Relaxed crystal structures

ScMgAu2Si2 (P-6m2), relaxed in r2SCAN:
{"group": "P-6m2", "cell": {"a": 4.189, "c": 6.906}, "sites": [["Sc", "1a", 0, 0, 0], ["Mg", "1b", 0, 0, 0.5], ["Au", "2h", "1/3", "2/3", 0.2832], ["Si", "2i", "2/3", "1/3", 0.1978]]}

La2MgSi2 (P4/mbm), relaxed in r2SCAN:
{"group": "P4/mbm", "cell": {"a": 7.533, "c": 4.499}, "sites": [["La", "4g", 0.1802, 0.6802, 0], ["Mg", "2b", 0, 0, 0.5], ["Si", "4h", 0.3874, 0.8874, 0.5]]}

Mg6Cu16Si7 (Fm-3m), relaxed in r2SCAN:
{"group": "Fm-3m", "cell": {"a": 11.584}, "sites": [["Mg", "24e", 0.2965, 0, 0], ["Cu", "32f", 0.1201, 0.1201, 0.1201], ["Cu", "32f", 0.3319, 0.3319, 0.3319], ["Si", "4a", 0, 0, 0], ["Si", "24d", 0, 0.25, 0.25]]}

SrMg6Si2 (P4/mmm), relaxed in r2SCAN:
{"group": "P4/mmm", "cell": {"a": 4.445, "c": 10.299}, "sites": [["Sr", "1a", 0, 0, 0], ["Mg", "1b", 0, 0, 0.5], ["Mg", "1d", 0.5, 0.5, 0.5], ["Mg", "4i", 0, 0.5, 0.2757], ["Si", "2h", 0.5, 0.5, 0.1197]]}

Ce2Mg6Si3 (P-62m), relaxed in r2SCAN:
{"group": "P-62m", "cell": {"a": 8.172, "c": 4.328}, "sites": [["Ce", "2c", "1/3", "2/3", 0], ["Mg", "3f", 0.2065, 0, 0], ["Mg", "3g", 0.708, 0, 0.5], ["Si", "3g", 0.388, 0, 0.5]]}

MgPd2Si (Cmcm), relaxed in r2SCAN:
{"group": "Cmcm", "cell": {"a": 3.239, "b": 10.568, "c": 7.139}, "sites": [["Mg", "4c", 0, 0.0286, 0.25], ["Pd", "8f", 0, 0.3609, 0.0435], ["Si", "4c", 0, 0.7575, 0.25]]}

MgPd2Si (Pnma), relaxed in r2SCAN:
{"group": "Pnma", "cell": {"a": 6.697, "b": 6.992, "c": 5.34}, "sites": [["Mg", "4c", 0.0003, 0.25, 0.0929], ["Pd", "8d", 0.1726, 0.0488, 0.6438], ["Si", "4c", 0.3807, 0.25, 0.9144]]}
